Relaxed point defects in Mg3ZnTe4 (P-43m)

Each is one defect in a periodic cell, named by the atoms that it adds and removes. Nearby atoms may have rearranged, and its site needn't be the most stable one. Unless it was free, the lattice is the bulk crystal's, which may come from another functional.

One interstitial Ar atom (ArMg24Te32Zn8), relaxed in r2SCAN+rVV10 with the lattice free:
65
Lattice="12.7549 -0.0063 0.0063 -0.0063 12.7549 0.0063 12.7549 12.7549 12.7676" pbc="T T T"
Zn 6.372 6.37 0.026
Mg 9.567 9.565 0.026
Te 1.537 1.534 1.427
Te 7.932 1.542 1.541
Te 11.183 4.867 1.529
Te 1.544 7.929 1.541
Te 4.869 11.181 1.529
Te 11.217 11.214 1.55
Te 4.83 4.827 1.568
Te 7.92 7.917 1.557
Mg 6.422 3.202 3.194
Mg 12.712 3.242 3.153
Mg 3.204 6.42 3.194
Mg 9.562 6.392 3.209
Mg 12.743 9.547 3.189
Mg 6.395 9.56 3.209
Mg 3.245 12.71 3.153
Mg 9.55 12.74 3.189
Ar 14.441 14.439 4.718
Te 11.193 7.937 4.849
Te 7.939 11.19 4.849
Te 7.932 4.854 4.854
Te 14.291 4.962 4.868
Te 4.857 7.929 4.854
Te 14.297 11.121 4.862
Te 4.965 14.289 4.868
Te 11.124 14.295 4.862
Zn 6.4 6.398 6.393
Zn 12.746 6.444 6.413
Mg 15.97 9.547 6.416
Mg 9.555 9.553 6.397
Zn 6.446 12.744 6.413
Mg 9.55 15.967 6.416
Zn 12.693 12.691 6.466
Mg 16 15.997 6.453
Te 17.609 11.214 7.943
Te 11.217 17.607 7.943
Te 11.173 11.171 7.986
Te 14.297 14.295 8.036
Te 20.694 14.301 7.973
Te 17.624 17.622 7.983
Te 14.304 20.692 7.973
Te 20.675 20.673 7.967
Mg 15.97 12.74 9.61
Mg 22.31 12.753 9.61
Mg 19.15 15.942 9.604
Mg 12.743 15.967 9.61
Mg 15.944 19.147 9.604
Mg 22.322 19.124 9.599
Mg 12.756 22.308 9.61
Mg 19.127 22.319 9.599
Te 17.612 14.297 11.234
Te 23.948 14.301 11.226
Te 14.299 17.609 11.234
Te 20.675 17.593 11.246
Te 17.596 20.672 11.246
Te 23.954 20.673 11.245
Te 14.304 23.945 11.226
Te 20.675 23.952 11.245
Zn 12.746 12.744 12.713
Mg 15.959 15.957 12.743
Zn 19.155 12.758 12.765
Mg 22.317 15.942 12.771
Zn 12.76 19.153 12.765
Mg 15.944 22.314 12.771
